Relaxed structures: amorphous Ge50Ti31Si19 oxide

A learned potential made each cell by melting and quenching, and DFT then relaxed it at 0 K.

A cell of the glass, with its volume free (Ge17O66Si6Ti10), relaxed in r2SCAN+rVV10:
99
Lattice="11.2654 0 0 0 11.2654 0 0 0 11.2654" pbc="T T T"
O 4.739 3.174 0.016
O 7.191 4.8 0.031
O 2.907 5.021 0.153
O 4.044 7.438 0.221
O 7.425 2.11 0.289
O 9.966 6.095 0.272
Si 3.79 10.976 0.286
O 3.048 1.154 0.449
O 0.711 2.962 0.416
O 10.164 1.088 0.624
Ti 10.645 7.649 0.983
Ge 3.735 6.063 1.317
Ge 3.912 2.367 1.373
Si 11.21 1.996 1.487
O 0.994 7.205 1.632
Ge 6.86 5.153 1.706
O 3.903 10.351 1.758
O 5.138 5.235 1.919
Ti 7.008 1.523 2.091
O 7.225 11.11 2.076
O 5.222 1.701 2.272
O 7.599 6.61 2.289
O 10.234 2.904 2.443
O 0.979 1.234 2.458
O 5.513 8.204 2.534
O 9.866 8.192 2.491
O 2.878 3.1 2.554
O 7.317 3.749 2.683
O 2.894 6.122 2.842
Si 1.319 6.453 3.031
Ge 4.673 9.628 3.13
O 0.293 5.217 3.217
Si 6.825 7.631 3.315
O 0.668 9.795 3.272
Ge 10.235 9.47 3.644
O 9.363 10.939 3.563
Ti 2.039 1.984 3.779
O 7.704 8.861 3.845
Ti 10.673 3.82 3.914
O 7.537 1.586 3.972
O 3.331 8.943 4.037
Ti 7.529 10.733 4.109
O 5.619 10.647 4.16
Ge 7.565 3.29 4.415
O 1.075 7.286 4.4
Ge 1.911 9.841 4.472
O 6.303 6.723 4.571
O 2.414 0.268 4.652
O 0.741 2.856 4.667
O 9.109 3.942 4.882
O 3.573 2.297 5.08
O 10.159 8.962 5.369
O 6.277 3.677 5.492
O 7.916 10.734 5.915
O 1.386 9.39 6.1
Ti 4.653 3.177 6.211
Si 6.39 7.036 6.156
Ti 1.005 7.617 6.167
Ti 3.279 0.76 6.416
O 6.048 8.595 6.429
O 7.899 6.658 6.588
Ge 9.364 10.049 6.563
O 2.612 6.937 6.73
O 3.448 4.387 6.865
O 5.24 6.21 6.941
O 3.83 10.363 6.859
O 10.289 0.241 6.979
O 10.855 6.796 6.986
O 1.767 1.145 7.31
O 4.582 1.748 7.277
Si 3.699 5.906 7.296
Ge 9.246 7.159 7.578
Ge 5.143 9.498 7.59
O 9.136 8.899 7.889
Ge 0.331 0.547 8.077
O 6.252 10.659 8.245
O 4.613 8.451 8.901
O 0.578 10.294 8.859
O 3.446 5.952 8.966
O 8.977 6.206 9.009
O 6.614 2.167 9.194
O 11.158 1.805 9.281
O 5.372 4.424 9.337
O 2.547 3.17 9.414
O 0.217 4.729 9.487
O 1.748 7.879 9.617
Ti 6.585 0.41 9.65
O 8.428 0.251 9.829
Ge 3.453 7.567 9.836
Ge 0.881 3.178 9.952
Ge 3.75 4.311 10.021
O 9.166 3.52 10.104
Ge 9.855 5.145 10.071
Ge 1.19 9.44 10.217
Ge 6.413 3.415 10.454
Ti 9.102 1.719 10.585
O 2.765 10.064 10.671
O 5.225 11.182 10.815
O 11.114 9.118 11.26

A cell of the glass, with its volume free (Ge16O66Si7Ti10), relaxed in r2SCAN+rVV10:
99
Lattice="11.2007 0 0 0 11.2007 0 0 0 11.2007" pbc="T T T"
O 3.044 1.509 0.07
Ti 11.073 9.267 0.114
Ge 8.958 5.769 0.168
O 9.924 4.286 0.331
O 5.449 7.407 0.296
Ti 1.864 2.965 0.446
Ge 6.657 3.874 0.554
O 7.583 0.23 0.73
O 2.47 4.557 0.804
O 4.279 10.136 0.919
O 10.925 10.918 0.886
Ti 1.713 6.296 1.017
O 0.3 7.808 1.041
Ge 4.472 8.414 1.344
O 5.209 4.229 1.454
O 2.999 7.506 1.534
O 0.317 2.557 1.57
O 7.832 3.157 1.677
O 9.064 6.624 1.679
Ge 9.751 3.303 1.782
Ge 11.135 0.73 2.281
Ti 7.544 1.123 2.303
O 9.476 1.596 2.303
O 0.724 5.84 2.428
O 1.717 0.517 2.523
O 5.829 1.741 2.579
O 3.093 2.682 2.617
Ti 10.519 7.021 2.711
O 5.565 8.612 2.661
Ge 4.793 3.136 2.766
O 10.331 8.819 3.03
O 9.68 4.322 3.245
Si 2.503 1.468 3.561
O 7.786 11.067 3.56
O 10.736 0.069 3.871
O 3.802 0.771 4.179
O 4.806 4.009 4.278
O 7.034 5.428 4.314
Si 10.45 9.754 4.331
Ge 5.335 8.355 4.365
Ge 8.407 4.373 4.452
O 10.428 6.607 4.577
O 4.786 6.719 4.57
O 1.55 2.012 4.74
O 7.791 2.717 4.722
Si 5.513 5.317 4.938
O 4.08 9.452 4.905
O 6.884 8.783 5.036
Si 7.542 10.318 5.01
O 0.515 9.224 5.234
O 9.114 9.679 5.246
Si 4.482 10.993 5.252
O 6.082 11.151 5.353
O 0.645 4.352 5.51
Si 0.658 2.757 5.848
O 10.349 2.143 5.886
O 9.145 4.705 6.025
Ti 10.72 5.674 6.04
Ti 8.599 2.095 6.227
O 8.195 0.245 6.487
O 5.364 5.152 6.545
O 3.842 0.261 6.691
Ge 0.472 8.938 6.934
O 11.156 7.251 7.242
O 1.177 2.56 7.376
O 2.093 9.161 7.579
O 5.324 9.248 7.615
O 10.736 10.265 7.646
O 7.907 2.711 7.768
O 8.238 8.881 7.79
Ge 9.022 10.454 7.753
Ti 4.409 4.539 7.984
O 2.621 4.604 7.954
O 4.961 2.853 8.098
Ge 4.666 10.802 8.052
O 0.043 4.881 8.154
Si 1.269 3.809 8.421
Ge 6.69 8.669 8.562
O 6.021 0.473 8.676
Ti 6.485 2.2 8.795
O 6.224 7.025 8.803
Ti 11.156 6.526 9.188
O 8.704 0.136 9.26
Ge 2.24 8.976 9.326
O 3.524 10.531 9.382
O 0.498 8.411 9.557
O 4.674 5.136 9.699
O 3.37 7.679 9.659
O 1.293 3.212 9.931
O 9.514 6.538 9.911
Ge 4.906 6.833 9.965
O 6.666 9.495 10.115
O 1.063 6.029 10.44
O 6.475 2.678 10.515
Ge 8.084 10.384 10.648
O 9.292 9.162 10.939
O 1.793 9.92 10.864
O 7.292 5.332 11.053
Ge 3.17 11.019 11.138

A cell of the glass, with its volume free (Ge17O68Si6Ti11), relaxed in r2SCAN+rVV10:
102
Lattice="11.5158 0 0 0 11.5158 0 0 0 11.5158" pbc="T T T"
O 5.657 5.032 0.121
O 10.085 3.463 0.156
Ge 7.492 4.718 0.278
O 3.839 9.442 0.43
O 0.394 5.698 0.581
O 10.093 0.508 0.725
Ti 0.389 0.757 0.689
Ti 4.247 3.959 0.708
O 8.968 5.755 0.806
O 9.233 8.458 0.816
Ge 10.497 4.865 1.139
O 5.1 2.494 1.287
O 0.611 2.368 1.648
O 7.47 0.931 1.77
O 7.388 3.865 1.836
O 3.319 4.91 1.9
Si 9.044 0.584 1.994
Si 4.11 9.048 1.971
O 3.594 7.532 2.268
O 5.711 9.152 2.278
O 0.825 11.405 2.285
Ti 6.502 2.383 2.38
Ti 9.433 8.891 2.583
O 9.153 10.659 2.735
O 10.606 4.401 2.816
Si 3.073 6.142 2.911
O 3.369 10.158 2.874
O 9.521 1.801 2.964
Ge 11.033 2.69 2.967
O 11.088 8.351 3.124
O 1.472 6.205 3.216
Ge 2.227 11.413 3.284
O 3.149 1.387 3.359
O 8.108 8.27 3.619
Ti 6.454 9.048 3.926
O 5.59 2.559 3.999
Ge 0.74 7.51 4.078
O 3.845 5.691 4.278
O 0.114 2.241 4.544
O 2.137 8.433 4.621
Ge 4.103 1.967 4.721
O 5.219 8.032 4.675
O 6.112 10.597 4.837
O 1.736 11.048 4.931
Ge 4.644 6.617 5.499
O 11.493 7.031 5.59
Si 2.278 9.697 5.647
O 3.022 2.961 5.685
O 4.552 0.861 5.984
Ge 10.764 2.441 6.048
O 10.102 4.073 5.961
O 6.185 5.896 5.962
O 3.805 9.868 6.105
Si 5.092 10.866 6.076
O 9.432 1.385 6.561
O 7.239 8.628 6.704
O 3.663 6.914 6.911
O 1.294 9.374 6.899
Si 2.079 3.12 6.982
O 1.78 4.719 7.025
Ge 7.184 6.903 6.987
Ge 0.061 8.123 6.951
O 0.633 2.336 7.11
O 8.87 6.419 7.096
O 10.069 8.949 7.135
Ge 9.197 4.716 7.298
O 7.568 4.093 7.428
O 5.826 10.677 7.509
Ti 2.279 6.199 7.888
Ge 8.627 1.12 8.126
O 0.675 7.119 8.263
O 8.429 10.854 8.301
O 2.756 2.686 8.41
Ti 6.812 9.454 8.359
O 7.008 1.739 8.481
O 6.261 7.23 8.494
Ge 9.722 9.654 8.692
O 9.845 4.258 8.827
Ge 6.886 3.466 8.922
O 5.482 4.564 9.034
O 9.771 1.527 9.348
O 2.983 9.35 9.351
O 8.503 8.67 9.507
O 11.2 10.023 9.452
O 2.468 5.929 9.613
O 0.623 4.25 9.786
Ge 1.887 3.021 9.901
Ge 5.767 6.125 9.885
O 5.856 9.514 9.901
Ti 10.582 3.058 9.993
O 10.421 6.784 10.181
Ti 1.361 9.662 10.206
Ti 0.753 6.394 10.439
Ge 4.315 8.87 10.38
O 0.667 1.859 10.48
O 7.662 3.485 10.509
O 7.442 6.223 10.57
O 4.546 7.139 10.588
Ti 8.966 7.386 10.911
O 3.16 3.273 11.019
O 1.184 8.052 11.018
O 1.471 11.005 11.319

A cell of the glass, with its volume free (Ge17O66Si6Ti10), relaxed in r2SCAN+rVV10:
99
Lattice="11.0133 0 0 0 11.0133 0 0 0 11.0133" pbc="T T T"
O 10.867 0.809 0.051
O 5.233 1.473 0.053
O 1.659 3.094 0.098
O 10.939 5.054 0.105
O 2.518 0.645 0.203
Ti 6.674 8.416 0.195
O 4.596 7.797 0.419
O 8.074 0.955 0.517
O 6.407 5.68 0.456
O 1.879 7.014 0.701
Ti 1.643 4.754 0.75
O 3.641 5.323 0.76
Ti 6.378 0.477 0.985
Ti 1.085 1.634 0.993
Ti 0.98 8.465 1.37
O 5.747 9.74 1.591
Ti 5.088 5.85 1.763
O 7.001 7.591 1.89
O 2.618 9.377 1.882
O 10.776 2.493 2.089
Ge 4.299 8.747 2.074
O 8.023 3.447 2.172
O 6.071 1.391 2.536
O 1.919 4.11 2.519
O 5.424 4.327 2.613
O 10.096 5.255 2.571
O 10.882 7.701 2.623
O 0.538 10.333 2.716
O 2.351 1.496 2.848
Ge 9.646 3.593 2.799
O 4.456 7.201 2.916
Ge 6.537 3.022 2.962
O 8.621 9.833 2.998
Ge 7.763 8.31 3.276
Ti 2.331 10.727 3.433
Si 10.177 6.545 3.521
Si 2.217 2.979 3.641
O 4.108 9.871 3.581
Ge 10.11 10.365 3.788
O 8.707 7.053 4.002
O 10.024 0.939 4.465
O 3.627 3.256 4.472
O 6.446 8.515 4.467
O 9.578 3.434 4.556
O 6.485 2.908 4.701
O 2.501 5.65 4.747
O 1.076 2.731 4.758
O 10.975 6.218 4.892
O 5.262 5.694 5.119
O 1.772 8.124 5.072
Ge 5.065 10.069 5.095
O 1.689 10.74 5.116
Si 10.572 2.3 5.157
O 10.273 9.356 5.23
O 6.545 0.049 5.273
O 4.122 0.626 5.325
Ge 3.82 4.738 5.406
Ge 5.619 1.588 5.462
Si 1.418 6.583 5.458
Ge 5.63 7.334 5.574
Ge 0.878 9.383 5.906
O 4.504 8.631 6.022
O 10.51 2.219 6.778
O 6.759 6.978 6.86
O 5.447 2.38 7.01
O 3.53 4.511 7.081
O 1.505 6.448 7.071
O 8.207 3.291 7.288
O 0.889 9.166 7.64
O 6.475 9.712 7.723
Si 9.705 3.076 7.9
Ge 7.271 8.186 8.007
Ge 6.784 2.667 8.08
O 10.549 4.441 8.195
O 8.968 8.192 8.166
Ge 1.391 7.603 8.369
O 7.048 1.074 8.769
Ge 3.526 4.525 8.809
O 4.493 0.094 8.858
Si 6.075 10.777 8.883
O 3.553 2.864 9.236
O 6.286 3.831 9.246
O 10.946 7.118 9.273
O 2.81 7.98 9.284
O 9.32 10.552 9.278
O 9.485 2.401 9.359
O 4.633 5.828 9.359
O 6.53 7.535 9.503
Ge 10.251 5.477 9.583
O 8.511 5.618 9.637
O 2.204 5.369 9.693
Ti 6.678 5.542 9.761
Ti 9.747 8.868 9.753
Ti 3.739 1.274 10.073
Ge 9.312 0.946 10.3
O 6.451 10.115 10.332
Ge 3.341 6.756 10.501
O 8.483 8.518 10.973
O 0.179 9.093 10.956

A cell of the glass, with its volume free (Ge16O66Si7Ti10), relaxed in r2SCAN+rVV10:
99
Lattice="11.1532 0 0 0 11.1532 0 0 0 11.1532" pbc="T T T"
O 1.443 0.205 0.163
O 5.304 7.108 0.28
Ti 6.22 8.663 0.316
Ge 10.879 0.327 0.446
O 10.367 1.952 0.57
O 8.007 0.46 0.798
Ti 11.091 3.667 0.835
Ti 0.854 6.93 0.809
O 8.89 4.149 0.985
Ge 5.435 2.556 1.341
O 0.073 5.483 1.388
O 2.884 6.749 1.355
O 3.707 2.783 1.568
O 10.296 10.335 1.594
O 6.202 4.112 1.711
O 6.212 9.704 1.821
O 0.807 8.296 2.002
Ge 7.074 0.029 2.237
O 1.073 3.21 2.169
Ge 7.8 4.454 2.344
O 5.97 1.362 2.522
Si 10.799 9.207 2.636
O 7.986 6.115 2.804
Ge 2.67 3.389 2.851
Ge 3.404 6.641 3.042
O 9.563 8.257 3.058
O 5.027 7.243 3.154
O 8.32 3.232 3.463
O 3.088 4.978 3.474
O 8.183 11.071 3.579
Si 8.446 7.343 3.784
O 0.274 10.076 3.833
O 2.578 7.777 4.079
O 7.181 8.298 4.068
O 2.729 2.34 4.224
Si 5.621 8.083 4.433
O 4.986 9.526 4.802
Ge 8.495 3.302 5.207
O 8.921 6.785 5.21
Ge 8.39 0.043 5.313
O 0.399 6.611 5.412
Si 0.14 10.328 5.406
O 9.956 4.214 5.496
O 4.488 0.915 5.586
Si 3.609 2.265 5.581
Ge 1.729 7.69 5.587
O 0.546 0.711 5.737
O 4.555 3.567 5.689
O 5.42 7.157 5.738
O 8.738 1.689 5.81
O 7.1 4.141 5.819
O 9.722 10.171 5.826
O 1.153 9.276 6.111
Ti 10.075 5.851 6.234
O 7.031 10.674 6.238
Ti 5.252 10.599 6.277
Si 5.759 3.942 6.72
O 2.603 2.223 6.858
O 2.809 7.08 6.858
Ge 1.011 1.611 7.132
Ti 5.04 7.054 7.505
O 5.347 5.259 7.561
O 4.64 9.195 7.563
O 0.015 2.952 7.654
O 8.841 5.602 7.653
O 5.939 2.722 7.751
O 0.316 5.858 7.938
O 5.191 0.338 8.278
O 6.605 7.563 8.293
Ti 1.946 6.792 8.501
O 9.315 8.17 8.469
O 0.975 0.582 8.555
O 2.333 4.529 8.588
Ge 8.14 6.847 8.636
O 1.063 8.366 8.694
Ti 0.432 4.259 8.802
Si 4.617 10.131 8.915
O 3.836 7.029 9.13
O 7.662 0.388 9.16
Ti 6.452 1.804 9.226
Ti 10.644 8.782 9.476
O 3.111 10.275 9.49
O 3.278 1.968 9.731
O 7.709 3.13 9.661
Ge 2.224 0.565 9.787
Ge 2.938 3.652 10.015
O 10.257 4.372 10.106
O 7.947 6.067 10.224
O 5.441 9.651 10.219
O 10.069 10.615 10.18
Ge 8.525 4.427 10.396
O 1.913 6.43 10.418
Ge 8.258 10.657 10.501
O 1.262 3.54 10.615
O 4.113 4.66 10.797
O 7.935 8.96 10.816
O 5.651 1.936 10.879
Ge 3.781 6.424 10.855
O 10.719 7.729 10.854

A cell of the glass, with its volume free (Ge17O68Si6Ti11), relaxed in r2SCAN+rVV10:
102
Lattice="11.6326 0 0 0 11.6326 0 0 0 11.6326" pbc="T T T"
Ge 7.323 2.055 0.152
Ti 10.608 6.168 0.234
O 5.148 7.103 0.157
O 7.266 0.331 0.379
O 9.416 4.724 0.425
Ge 5.264 5.371 0.4
O 10.048 7.851 0.496
O 7.75 9.364 0.625
O 5.326 10.066 0.691
O 10.174 10.79 0.782
Ge 9.376 9.285 1.215
Ti 5.001 8.396 1.384
O 7.657 2.828 1.73
O 11.566 5.736 1.69
O 3.255 8.295 1.86
Ge 8.708 4.218 1.983
O 5.052 4.879 2.061
O 8.056 5.794 2.404
O 6.043 7.838 2.757
O 9.386 9.137 2.929
O 10.029 3.835 3.073
Ge 11.377 4.975 3.278
O 0.817 8.436 3.45
Ge 2.561 8.611 3.408
Ge 7.078 6.676 3.553
Ti 5.063 4.286 3.769
O 3.031 10.255 3.802
O 1.224 4.301 3.854
O 5.836 2.676 4.055
O 2.662 1.725 4.342
O 10.848 6.217 4.402
O 6.223 5.476 4.481
O 3.201 7.39 4.516
Si 8.966 8.904 4.471
O 8.083 7.559 4.644
Ge 11.62 7.718 4.84
Ti 2.811 0.028 4.918
O 3.726 4.224 5.008
O 8.137 10.155 5.024
Ti 1.925 3.177 5.188
O 10.326 8.759 5.353
Ge 6.566 2.326 5.613
O 1.146 11.505 5.623
O 6.691 0.61 5.717
O 0.151 2.753 5.819
O 7.862 3.48 5.859
Si 2.742 7.329 6.078
O 1.125 7.586 6.158
O 3.908 11.547 6.361
Ge 7.618 10.97 6.453
O 3.513 8.555 6.822
O 2.509 3.215 6.945
O 3.033 5.965 6.86
O 5.573 2.909 6.967
Ti 4.015 4.424 6.978
O 5.595 5.478 6.982
Ti 7.197 4.747 7.08
O 8.457 6.061 7.203
Ge 0.776 11.525 7.295
O 9.027 11.551 7.313
Ti 11.089 3.043 7.428
O 6.581 9.95 7.437
O 11.364 4.908 7.67
O 0.434 9.893 7.67
O 9.442 2.485 7.951
O 11.551 1.184 8.086
Ge 3.841 11.61 8.092
O 2.129 0.423 8.394
O 10.683 7.568 8.379
Si 8.893 1.046 8.512
Ge 9.07 6.954 8.544
Ge 3.728 8.549 8.559
O 7.305 1.297 8.708
Si 6.645 9.112 8.847
O 4.671 1.17 8.939
O 4.47 3.905 8.895
O 7.227 4.136 8.88
O 5.383 8.049 8.924
Ti 0.414 8.623 8.931
Ti 5.912 2.458 9.004
O 8.031 8.283 8.973
O 3.908 10.205 9.077
Ge 0.546 4.986 9.208
O 2.172 8.026 9.191
O 2.267 5.037 9.293
O 0.157 3.223 9.425
Ti 1.195 1.683 9.659
O 9.524 0.313 9.837
O 9.183 5.841 9.941
Si 3.307 4.025 10.004
O 6.664 10.219 10.033
O 2.59 2.589 10.315
O 11.423 9.664 10.252
Ge 8.14 4.467 10.419
O 0.156 6.107 10.476
O 8.588 2.756 10.745
Ge 10.75 11.181 10.815
O 0.458 0.681 10.935
O 5.898 2.526 10.881
O 3.841 4.659 11.366
O 6.879 5.026 11.512
Si 6.735 10.475 11.628
